Relaxed structures from a DFT study of Nb on W's site at the ⟨100⟩ edge dislocation in W (Im-3m)

They can include metastable forms and reference structures, such as a clean host or a free molecule. Learned potentials proposed many of the starting structures, and made any amorphous part.

The defect in the dipole's cell (NbW587), relaxed in PBEsol with the first 382 atoms held:
588
Lattice="33.445 0 0 0.0809 31.2054 2.2307 0 0 8.9226" pbc="T T T"
W 15.821 0.064 2.232
W 12.425 0.322 2.232
W 24.232 1.835 2.231
W 20.968 1.888 2.232
W 27.504 1.912 2.231
W 30.802 2.045 2.232
W 17.658 2.068 2.232
W 0.664 2.185 2.232
W 3.999 2.333 2.232
W 14.274 2.309 2.232
W 7.396 2.539 2.232
W 10.779 2.627 2.232
W 22.636 4.068 2.231
W 25.859 4.076 2.231
W 19.402 4.161 2.232
W 29.096 4.163 2.231
W 16.137 4.323 2.232
W 32.348 4.284 2.231
W 2.171 4.414 2.232
W 12.809 4.541 2.233
W 5.481 4.56 2.232
W 8.957 4.834 2.232
W 21.084 6.326 2.231
W 24.266 6.288 2.231
W 27.449 6.329 2.231
W 17.896 6.437 2.232
W 30.641 6.422 2.231
W 0.392 6.541 2.232
W 14.69 6.59 2.232
W 3.595 6.667 2.232
W 11.393 6.681 2.233
W 6.807 6.814 2.232
W 22.718 8.534 2.231
W 25.854 8.534 2.232
W 19.59 8.608 2.232
W 28.993 8.598 2.231
W 16.487 8.743 2.232
W 32.126 8.707 2.232
W 1.792 8.837 2.232
W 13.454 8.913 2.232
W 4.85 8.987 2.232
W 7.802 9.185 2.233
W 10.563 9.183 2.232
W 21.205 10.814 2.231
W 24.3 10.77 2.231
W 27.401 10.803 2.231
W 18.135 10.932 2.232
W 30.495 10.9 2.231
W 0.12 11.032 2.232
W 15.109 11.109 2.232
W 3.159 11.185 2.232
W 12.132 11.34 2.232
W 6.156 11.366 2.233
W 9.147 11.52 2.232
W 22.769 13.034 2.231
W 25.846 13.027 2.231
W 19.71 13.134 2.232
W 28.918 13.105 2.231
W 31.969 13.237 2.232
W 16.683 13.304 2.232
W 13.679 13.516 2.232
W 21.245 15.331 2.231
W 24.306 15.262 2.231
W 27.367 15.314 2.231
W 30.408 15.446 2.232
W 18.22 15.505 2.232
W 15.21 15.702 2.232
W 22.773 17.513 2.232
W 25.827 17.508 2.231
W 28.854 17.647 2.232
W 19.751 17.691 2.232
W 16.747 17.902 2.232
W 24.283 19.686 2.232
W 27.274 19.84 2.231
W 21.297 19.866 2.232
W 18.321 20.097 2.232
W 22.867 22.024 2.232
W 25.628 22.022 2.231
W 19.975 22.294 2.232
W 16.943 22.464 2.232
W 26.622 24.393 2.232
W 22.036 24.525 2.231
W 18.74 24.617 2.232
W 24.471 26.372 2.232
W 27.949 26.646 2.232
W 20.621 26.665 2.232
W 17.293 26.883 2.232
W 22.651 28.58 2.232
W 26.033 28.667 2.232
W 19.156 28.898 2.232
W 29.43 28.874 2.232
W 15.771 29.138 2.232
W 24.314 30.817 2.231
W 21.004 30.885 2.232
W 27.634 30.936 2.232
W 17.608 31.142 2.232
W 30.98 31.095 2.232
W 14.101 0.205 4.463
W 22.601 1.844 4.462
W 25.863 1.861 4.462
W 19.317 1.969 4.462
W 29.15 1.976 4.462
W 32.454 2.115 4.462
W 15.971 2.182 4.463
W 2.324 2.257 4.463
W 5.684 2.424 4.463
W 12.457 2.529 4.462
W 9.075 2.605 4.463
W 21.022 4.102 4.462
W 24.245 4.059 4.462
W 27.475 4.113 4.462
W 17.77 4.238 4.462
W 30.719 4.221 4.462
W 0.532 4.348 4.462
W 14.488 4.428 4.463
W 3.808 4.481 4.462
W 7.179 4.674 4.463
W 10.594 4.912 4.462
W 22.674 6.297 4.462
W 25.855 6.3 4.462
W 19.489 6.374 4.462
W 29.042 6.37 4.462
W 16.29 6.512 4.463
W 32.237 6.48 4.462
W 1.988 6.603 4.462
W 5.187 6.731 4.463
W 13.061 6.655 4.463
W 8.479 6.904 4.462
W 24.284 8.525 4.462
W 21.151 8.563 4.462
W 27.423 8.559 4.462
W 30.56 8.65 4.462
W 18.032 8.67 4.462
W 0.24 8.77 4.463
W 14.951 8.826 4.463
W 3.329 8.908 4.463
W 11.968 9.009 4.462
W 6.335 9.067 4.464
W 9.197 9.36 4.463
W 22.75 10.782 4.462
W 25.85 10.777 4.462
W 28.95 10.845 4.462
W 19.666 10.865 4.462
W 16.614 11.014 4.463
W 32.033 10.962 4.462
W 1.644 11.107 4.463
W 13.614 11.212 4.463
W 4.661 11.273 4.463
W 7.637 11.475 4.463
W 10.658 11.481 4.463
W 24.307 13.019 4.462
W 21.236 13.073 4.462
W 27.384 13.057 4.462
W 18.192 13.211 4.462
W 30.446 13.166 4.462
W 0.043 13.313 4.463
W 15.179 13.408 4.463
W 12.176 13.619 4.463
W 22.773 15.28 4.462
W 25.84 15.273 4.462
W 19.729 15.409 4.462
W 28.889 15.375 4.462
W 16.715 15.603 4.463
W 24.299 17.484 4.462
W 21.254 17.587 4.462
W 27.344 17.567 4.462
W 18.251 17.799 4.463
W 22.772 19.725 4.462
W 25.793 19.731 4.462
W 28.769 19.934 4.463
W 19.815 19.994 4.463
W 16.815 20.193 4.462
W 24.233 21.846 4.462
W 27.095 22.14 4.462
W 21.462 22.197 4.463
W 18.479 22.38 4.463
W 24.951 24.303 4.463
W 28.242 24.476 4.462
W 20.368 24.551 4.462
W 17.139 24.695 4.463
W 22.834 26.295 4.463
W 26.25 26.533 4.463
W 18.942 26.778 4.462
W 24.354 28.601 4.462
W 20.972 28.678 4.463
W 27.746 28.783 4.462
W 17.459 29.025 4.463
W 22.663 30.819 4.462
W 25.969 30.86 4.463
W 19.329 31.001 4.462
W 29.31 31.017 4.463
W 15.821 0.064 6.694
W 12.425 0.322 6.694
W 24.232 1.835 6.693
W 20.968 1.888 6.693
W 27.504 1.912 6.693
W 30.802 2.045 6.693
W 17.658 2.068 6.693
W 0.664 2.185 6.693
W 3.999 2.333 6.693
W 14.274 2.309 6.694
W 7.396 2.539 6.694
W 10.779 2.627 6.694
W 22.636 4.068 6.693
W 25.859 4.076 6.693
W 19.402 4.161 6.693
W 29.096 4.163 6.693
W 16.137 4.323 6.693
W 32.348 4.284 6.693
W 2.171 4.414 6.693
W 12.809 4.541 6.694
W 5.481 4.56 6.694
W 8.957 4.834 6.694
W 21.084 6.326 6.693
W 24.266 6.288 6.693
W 27.449 6.329 6.693
W 17.896 6.437 6.693
W 30.641 6.422 6.693
W 0.392 6.541 6.693
W 14.69 6.59 6.693
W 3.595 6.667 6.693
W 11.393 6.681 6.694
W 6.807 6.814 6.693
W 22.718 8.534 6.693
W 25.854 8.534 6.693
W 19.59 8.608 6.693
W 28.993 8.598 6.693
W 16.487 8.743 6.693
W 32.126 8.707 6.693
W 1.792 8.837 6.693
W 13.454 8.913 6.693
W 4.85 8.987 6.694
W 7.802 9.185 6.694
W 10.563 9.183 6.694
W 21.205 10.814 6.693
W 24.3 10.77 6.692
W 27.401 10.803 6.693
W 18.135 10.932 6.693
W 30.495 10.9 6.693
W 0.12 11.032 6.693
W 15.109 11.109 6.693
W 3.159 11.185 6.693
W 12.132 11.34 6.693
W 6.156 11.366 6.694
W 9.147 11.52 6.694
W 22.769 13.034 6.693
W 25.846 13.027 6.693
W 19.71 13.134 6.693
W 28.918 13.105 6.693
W 31.969 13.237 6.693
W 16.683 13.304 6.693
W 13.679 13.516 6.694
W 21.245 15.331 6.693
W 24.306 15.262 6.693
W 27.367 15.314 6.692
W 30.408 15.446 6.693
W 18.22 15.505 6.693
W 15.21 15.702 6.693
W 22.773 17.513 6.693
W 25.827 17.508 6.693
W 28.854 17.647 6.693
W 19.751 17.691 6.693
W 16.747 17.902 6.693
W 24.283 19.686 6.693
W 27.274 19.84 6.693
W 21.297 19.866 6.693
W 18.321 20.097 6.693
W 22.867 22.024 6.693
W 25.628 22.022 6.692
W 19.975 22.294 6.693
W 16.943 22.464 6.693
W 26.622 24.393 6.693
W 22.036 24.525 6.692
W 18.74 24.617 6.693
W 24.471 26.372 6.693
W 27.949 26.646 6.693
W 20.621 26.665 6.693
W 17.293 26.883 6.693
W 22.651 28.58 6.693
W 26.033 28.667 6.693
W 19.156 28.898 6.693
W 29.43 28.874 6.694
W 15.771 29.138 6.694
W 24.314 30.817 6.693
W 21.004 30.885 6.693
W 27.634 30.936 6.693
W 17.608 31.142 6.693
W 30.98 31.095 6.693
W 14.101 0.205 8.925
W 22.601 1.844 8.924
W 25.863 1.861 8.924
W 19.317 1.969 8.924
W 29.15 1.976 8.924
W 32.454 2.115 8.924
W 15.971 2.182 8.924
W 2.324 2.257 8.924
W 5.684 2.424 8.925
W 12.457 2.529 8.924
W 9.075 2.605 8.925
W 21.022 4.102 8.924
W 24.245 4.059 8.924
W 27.475 4.113 8.924
W 17.77 4.238 8.924
W 30.719 4.221 8.924
W 0.532 4.348 8.924
W 14.488 4.428 8.925
W 3.808 4.481 8.924
W 7.179 4.674 8.924
W 10.594 4.912 8.924
W 22.674 6.297 8.924
W 25.855 6.3 8.924
W 19.489 6.374 8.924
W 29.042 6.37 8.923
W 16.29 6.512 8.924
W 32.237 6.48 8.924
W 1.988 6.603 8.924
W 5.187 6.731 8.925
W 13.061 6.655 8.925
W 8.479 6.904 8.924
W 24.284 8.525 8.924
W 21.151 8.563 8.924
W 27.423 8.559 8.924
W 30.56 8.65 8.924
W 18.032 8.67 8.924
W 0.24 8.77 8.924
W 14.951 8.826 8.924
W 3.329 8.908 8.924
W 11.968 9.009 8.924
W 6.335 9.067 8.925
W 9.196 9.36 8.925
W 22.75 10.782 8.924
W 25.85 10.777 8.924
W 28.95 10.845 8.924
W 19.666 10.865 8.924
W 16.614 11.014 8.925
W 32.033 10.962 8.924
W 1.644 11.107 8.925
W 13.614 11.212 8.924
W 4.661 11.273 8.925
W 7.637 11.475 8.925
W 10.658 11.481 8.925
W 24.307 13.019 8.924
W 21.236 13.073 8.924
W 27.384 13.057 8.924
W 18.192 13.211 8.924
W 30.446 13.166 8.924
W 0.043 13.313 8.925
W 15.179 13.408 8.924
W 12.176 13.619 8.925
W 22.773 15.28 8.924
W 25.84 15.273 8.924
W 19.729 15.409 8.924
W 28.889 15.375 8.924
W 16.715 15.603 8.924
W 24.299 17.484 8.923
W 21.254 17.587 8.923
W 27.344 17.567 8.923
W 18.251 17.799 8.923
W 22.772 19.725 8.923
W 25.793 19.731 8.923
W 28.769 19.934 8.923
W 19.815 19.994 8.923
W 16.815 20.193 8.923
W 24.233 21.846 8.923
W 27.095 22.14 8.923
W 21.462 22.197 8.924
W 18.479 22.38 8.923
W 24.951 24.303 8.924
W 28.242 24.476 8.923
W 20.368 24.551 8.923
W 17.139 24.695 8.923
W 22.834 26.295 8.924
W 26.25 26.533 8.923
W 18.942 26.778 8.923
W 24.354 28.601 8.923
W 20.972 28.678 8.924
W 27.746 28.783 8.923
W 17.459 29.025 8.923
W 22.663 30.819 8.923
W 25.969 30.86 8.923
W 19.329 31.001 8.923
W 29.31 31.017 8.923
W 2.449 0.112 2.232
W 5.795 0.271 2.232
W 9.115 0.389 2.233
W 1.557 13.392 2.232
W 4.576 13.558 2.233
W 7.603 13.697 2.233
W 10.657 13.693 2.232
W 33.437 15.603 2.232
W 3.021 15.76 2.233
W 6.063 15.891 2.233
W 9.124 15.944 2.233
W 12.184 15.875 2.232
W 31.872 17.814 2.232
W 1.459 17.969 2.232
W 4.511 18.097 2.231
W 13.72 18.072 2.232
W 7.584 18.175 2.231
W 10.661 18.172 2.233
W 30.27 20.021 2.232
W 33.308 20.174 2.232
W 2.932 20.305 2.231
W 15.295 20.275 2.232
W 6.028 20.397 2.229
W 9.132 20.436 2.231
W 12.226 20.392 2.232
W 28.579 22.219 2.232
W 31.636 22.37 2.232
W 1.299 22.499 2.233
W 4.429 22.608 2.223
W 13.841 22.599 2.232
W 7.583 22.673 2.222
W 10.716 22.672 2.233
W 29.833 24.54 2.232
W 33.036 24.666 2.232
W 2.786 24.785 2.231
W 15.534 24.77 2.232
W 5.981 24.883 2.229
W 9.167 24.92 2.231
W 12.347 24.881 2.232
W 31.258 26.793 2.232
W 1.081 26.923 2.233
W 4.333 27.047 2.231
W 14.028 27.046 2.232
W 7.571 27.135 2.231
W 10.794 27.139 2.232
W 32.764 29.022 2.232
W 2.627 29.162 2.233
W 5.925 29.297 2.233
W 12.462 29.319 2.232
W 9.198 29.372 2.233
W 0.782 0.037 4.463
W 4.119 0.19 4.463
W 7.461 0.347 4.463
W 10.767 0.388 4.463
W 3.068 13.474 4.463
W 6.086 13.639 4.463
W 9.131 13.722 4.463
W 31.923 15.523 4.463
W 1.506 15.682 4.463
W 4.54 15.831 4.463
W 13.7 15.797 4.463
W 7.59 15.933 4.463
W 10.657 15.926 4.463
W 30.362 17.732 4.463
W 33.387 17.894 4.462
W 2.984 18.041 4.463
W 15.238 17.996 4.462
W 6.046 18.145 4.463
W 12.194 18.133 4.463
W 9.122 18.189 4.463
W 31.784 20.1 4.462
W 1.392 20.243 4.463
W 4.472 20.35 4.463
W 13.765 20.341 4.463
W 7.585 20.419 4.463
W 10.683 20.424 4.463
W 30.1 22.299 4.463
W 33.185 22.437 4.463
W 15.399 22.537 4.463
W 2.862 22.556 4.463
Nb 6.007 22.647 4.463
W 12.283 22.644 4.463
W 9.153 22.682 4.463
W 31.439 24.604 4.463
W 1.188 24.727 4.463
W 4.378 24.846 4.464
W 13.942 24.834 4.462
W 7.583 24.917 4.463
W 10.76 24.911 4.463
W 29.621 26.726 4.463
W 32.897 26.859 4.463
W 2.712 26.985 4.463
W 15.66 26.969 4.463
W 5.955 27.097 4.463
W 9.184 27.147 4.463
W 12.408 27.105 4.463
W 31.104 28.951 4.462
W 0.974 29.092 4.463
W 4.279 29.232 4.463
W 14.113 29.238 4.463
W 7.566 29.347 4.463
W 10.829 29.364 4.463
W 32.647 31.171 4.462
W 2.449 0.112 6.693
W 5.795 0.271 6.694
W 9.115 0.389 6.694
W 1.557 13.392 6.694
W 4.576 13.558 6.694
W 7.603 13.697 6.694
W 10.657 13.693 6.694
W 33.437 15.603 6.693
W 3.021 15.76 6.693
W 6.063 15.891 6.694
W 9.124 15.944 6.693
W 12.184 15.875 6.694
W 31.872 17.814 6.693
W 1.459 17.969 6.693
W 4.511 18.097 6.696
W 13.72 18.072 6.693
W 7.584 18.176 6.695
W 10.661 18.172 6.694
W 30.27 20.021 6.693
W 33.308 20.174 6.693
W 2.932 20.304 6.695
W 15.295 20.275 6.693
W 6.028 20.397 6.697
W 9.132 20.435 6.696
W 12.226 20.392 6.694
W 28.578 22.22 6.693
W 31.636 22.37 6.694
W 1.299 22.499 6.694
W 4.429 22.608 6.704
W 13.841 22.599 6.694
W 7.583 22.673 6.704
W 10.716 22.672 6.693
W 29.833 24.54 6.693
W 33.036 24.666 6.694
W 2.786 24.785 6.696
W 15.533 24.77 6.693
W 5.981 24.883 6.698
W 9.167 24.92 6.696
W 12.347 24.881 6.694
W 31.258 26.793 6.693
W 1.081 26.923 6.694
W 4.333 27.047 6.696
W 14.028 27.046 6.693
W 7.571 27.135 6.696
W 10.794 27.139 6.694
W 32.764 29.022 6.693
W 2.627 29.162 6.693
W 5.925 29.297 6.694
W 12.462 29.319 6.694
W 9.198 29.372 6.693
W 0.782 0.037 8.924
W 4.118 0.19 8.924
W 7.461 0.346 8.925
W 10.767 0.388 8.925
W 3.068 13.474 8.924
W 6.086 13.638 8.925
W 9.131 13.722 8.925
W 31.923 15.523 8.924
W 1.506 15.682 8.924
W 4.54 15.829 8.925
W 13.7 15.797 8.924
W 7.591 15.931 8.925
W 10.657 15.926 8.924
W 30.361 17.732 8.924
W 33.386 17.894 8.924
W 2.983 18.038 8.924
W 15.238 17.995 8.924
W 6.046 18.143 8.925
W 12.194 18.133 8.924
W 9.123 18.186 8.925
W 31.785 20.1 8.924
W 1.395 20.244 8.924
W 13.764 20.341 8.924
W 4.479 20.356 8.924
W 7.579 20.424 8.924
W 10.68 20.424 8.925
W 30.1 22.299 8.924
W 33.19 22.437 8.924
W 15.398 22.537 8.924
W 2.871 22.557 8.925
W 6.006 22.647 8.925
W 12.278 22.644 8.924
W 9.144 22.682 8.925
W 31.44 24.604 8.924
W 1.192 24.727 8.924
W 4.386 24.841 8.925
W 13.941 24.834 8.924
W 7.575 24.912 8.925
W 10.756 24.911 8.925
W 29.621 26.726 8.924
W 32.897 26.859 8.924
W 2.71 26.988 8.925
W 15.66 26.969 8.924
W 5.955 27.1 8.925
W 12.408 27.105 8.924
W 9.186 27.15 8.925
W 31.105 28.95 8.924
W 0.974 29.092 8.924
W 4.279 29.233 8.924
W 14.113 29.238 8.924
W 7.567 29.348 8.924
W 10.829 29.364 8.925
W 32.646 31.171 8.924

The host alone in the perfect supercell (W252), relaxed in PBEsol:
252
Lattice="22.0824 0 0 11.0412 20.0759 0 0 0 8.9226" pbc="T T T"
W 0 0 0
W 3.155 0 0
W 6.309 0 0
W 9.464 0 0
W 12.618 0 0
W 15.773 0 0
W 18.928 0 0
W 1.577 2.231 0
W 4.732 2.231 0
W 7.887 2.231 0
W 11.041 2.231 0
W 14.196 2.231 0
W 17.35 2.231 0
W 20.505 2.231 0
W 3.155 4.461 0
W 6.309 4.461 0
W 9.464 4.461 0
W 12.618 4.461 0
W 15.773 4.461 0
W 18.928 4.461 0
W 22.082 4.461 0
W 4.732 6.692 0
W 7.887 6.692 0
W 11.041 6.692 0
W 14.196 6.692 0
W 17.35 6.692 0
W 20.505 6.692 0
W 23.66 6.692 0
W 6.309 8.923 0
W 9.464 8.923 0
W 12.618 8.923 0
W 15.773 8.923 0
W 18.928 8.923 0
W 22.082 8.923 0
W 25.237 8.923 0
W 7.887 11.153 0
W 11.041 11.153 0
W 14.196 11.153 0
W 17.35 11.153 0
W 20.505 11.153 0
W 23.66 11.153 0
W 26.814 11.153 0
W 9.464 13.384 0
W 12.618 13.384 0
W 15.773 13.384 0
W 18.928 13.384 0
W 22.082 13.384 0
W 25.237 13.384 0
W 28.392 13.384 0
W 11.041 15.615 0
W 14.196 15.615 0
W 17.35 15.615 0
W 20.505 15.615 0
W 23.66 15.615 0
W 26.814 15.615 0
W 29.969 15.615 0
W 12.618 17.845 0
W 15.773 17.845 0
W 18.928 17.845 0
W 22.082 17.845 0
W 25.237 17.845 0
W 28.392 17.845 0
W 31.546 17.845 0
W 1.577 0 2.231
W 4.732 0 2.231
W 7.887 0 2.231
W 11.041 0 2.231
W 14.196 0 2.231
W 17.35 0 2.231
W 20.505 0 2.231
W 3.155 2.231 2.231
W 6.309 2.231 2.231
W 9.464 2.231 2.231
W 12.619 2.231 2.231
W 15.773 2.231 2.231
W 18.928 2.231 2.231
W 22.082 2.231 2.231
W 4.732 4.461 2.231
W 7.887 4.461 2.231
W 11.041 4.461 2.231
W 14.196 4.461 2.231
W 17.35 4.461 2.231
W 20.505 4.461 2.231
W 23.66 4.461 2.231
W 6.309 6.692 2.231
W 9.464 6.692 2.231
W 12.618 6.692 2.231
W 15.773 6.692 2.231
W 18.928 6.692 2.231
W 22.082 6.692 2.231
W 25.237 6.692 2.231
W 7.887 8.923 2.231
W 11.041 8.923 2.231
W 14.196 8.923 2.231
W 17.35 8.923 2.231
W 20.505 8.923 2.231
W 23.66 8.923 2.231
W 26.814 8.923 2.231
W 6.309 11.153 2.231
W 9.464 11.153 2.231
W 12.618 11.153 2.231
W 15.773 11.153 2.231
W 18.928 11.153 2.231
W 22.082 11.153 2.231
W 25.237 11.153 2.231
W 7.887 13.384 2.231
W 11.041 13.384 2.231
W 14.196 13.384 2.231
W 17.35 13.384 2.231
W 20.505 13.384 2.231
W 23.66 13.384 2.231
W 26.814 13.384 2.231
W 9.464 15.615 2.231
W 12.618 15.615 2.231
W 15.773 15.615 2.231
W 18.928 15.615 2.231
W 22.082 15.615 2.231
W 25.237 15.615 2.231
W 28.392 15.615 2.231
W 11.041 17.845 2.231
W 14.196 17.845 2.231
W 17.35 17.845 2.231
W 20.505 17.845 2.231
W 23.66 17.845 2.231
W 26.814 17.845 2.231
W 29.969 17.845 2.231
W 0 0 4.461
W 3.155 0 4.461
W 6.309 0 4.461
W 9.464 0 4.461
W 12.618 0 4.461
W 15.773 0 4.461
W 18.928 0 4.461
W 1.577 2.231 4.461
W 4.732 2.231 4.461
W 7.887 2.231 4.461
W 11.041 2.231 4.461
W 14.196 2.231 4.461
W 17.35 2.231 4.461
W 20.505 2.231 4.461
W 3.155 4.461 4.461
W 6.309 4.461 4.461
W 9.464 4.461 4.461
W 12.618 4.461 4.461
W 15.773 4.461 4.461
W 18.928 4.461 4.461
W 22.082 4.461 4.461
W 4.732 6.692 4.461
W 7.887 6.692 4.461
W 11.041 6.692 4.461
W 14.196 6.692 4.461
W 17.35 6.692 4.461
W 20.505 6.692 4.461
W 23.66 6.692 4.461
W 6.309 8.923 4.461
W 9.464 8.923 4.461
W 12.618 8.923 4.461
W 15.773 8.923 4.461
W 18.928 8.923 4.461
W 22.082 8.923 4.461
W 25.237 8.923 4.461
W 7.887 11.153 4.461
W 11.041 11.153 4.461
W 14.196 11.153 4.461
W 17.35 11.153 4.461
W 20.505 11.153 4.461
W 23.66 11.153 4.461
W 26.814 11.153 4.461
W 9.464 13.384 4.461
W 12.618 13.384 4.461
W 15.773 13.384 4.461
W 18.928 13.384 4.461
W 22.082 13.384 4.461
W 25.237 13.384 4.461
W 28.392 13.384 4.461
W 11.041 15.615 4.461
W 14.196 15.615 4.461
W 17.35 15.615 4.461
W 20.505 15.615 4.461
W 23.66 15.615 4.461
W 26.814 15.615 4.461
W 29.969 15.615 4.461
W 12.618 17.845 4.461
W 15.773 17.845 4.461
W 18.928 17.845 4.461
W 22.082 17.845 4.461
W 25.237 17.845 4.461
W 28.392 17.845 4.461
W 31.546 17.845 4.461
W 1.577 0 6.692
W 4.732 0 6.692
W 7.887 0 6.692
W 11.041 0 6.692
W 14.196 0 6.692
W 17.35 0 6.692
W 20.505 0 6.692
W 3.155 2.231 6.692
W 6.309 2.231 6.692
W 9.464 2.231 6.692
W 12.619 2.231 6.692
W 15.773 2.231 6.692
W 18.928 2.231 6.692
W 22.082 2.231 6.692
W 4.732 4.461 6.692
W 7.887 4.461 6.692
W 11.041 4.461 6.692
W 14.196 4.461 6.692
W 17.35 4.461 6.692
W 20.505 4.461 6.692
W 23.66 4.461 6.692
W 6.309 6.692 6.692
W 9.464 6.692 6.692
W 12.618 6.692 6.692
W 15.773 6.692 6.692
W 18.928 6.692 6.692
W 22.082 6.692 6.692
W 25.237 6.692 6.692
W 7.887 8.923 6.692
W 11.041 8.923 6.692
W 14.196 8.923 6.692
W 17.35 8.923 6.692
W 20.505 8.923 6.692
W 23.66 8.923 6.692
W 26.814 8.923 6.692
W 6.309 11.153 6.692
W 9.464 11.153 6.692
W 12.618 11.153 6.692
W 15.773 11.153 6.692
W 18.928 11.153 6.692
W 22.082 11.153 6.692
W 25.237 11.153 6.692
W 7.887 13.384 6.692
W 11.041 13.384 6.692
W 14.196 13.384 6.692
W 17.35 13.384 6.692
W 20.505 13.384 6.692
W 23.66 13.384 6.692
W 26.814 13.384 6.692
W 9.464 15.615 6.692
W 12.618 15.615 6.692
W 15.773 15.615 6.692
W 18.928 15.615 6.692
W 22.082 15.615 6.692
W 25.237 15.615 6.692
W 28.392 15.615 6.692
W 11.041 17.845 6.692
W 14.196 17.845 6.692
W 17.35 17.845 6.692
W 20.505 17.845 6.692
W 23.66 17.845 6.692
W 26.814 17.845 6.692
W 29.969 17.845 6.692
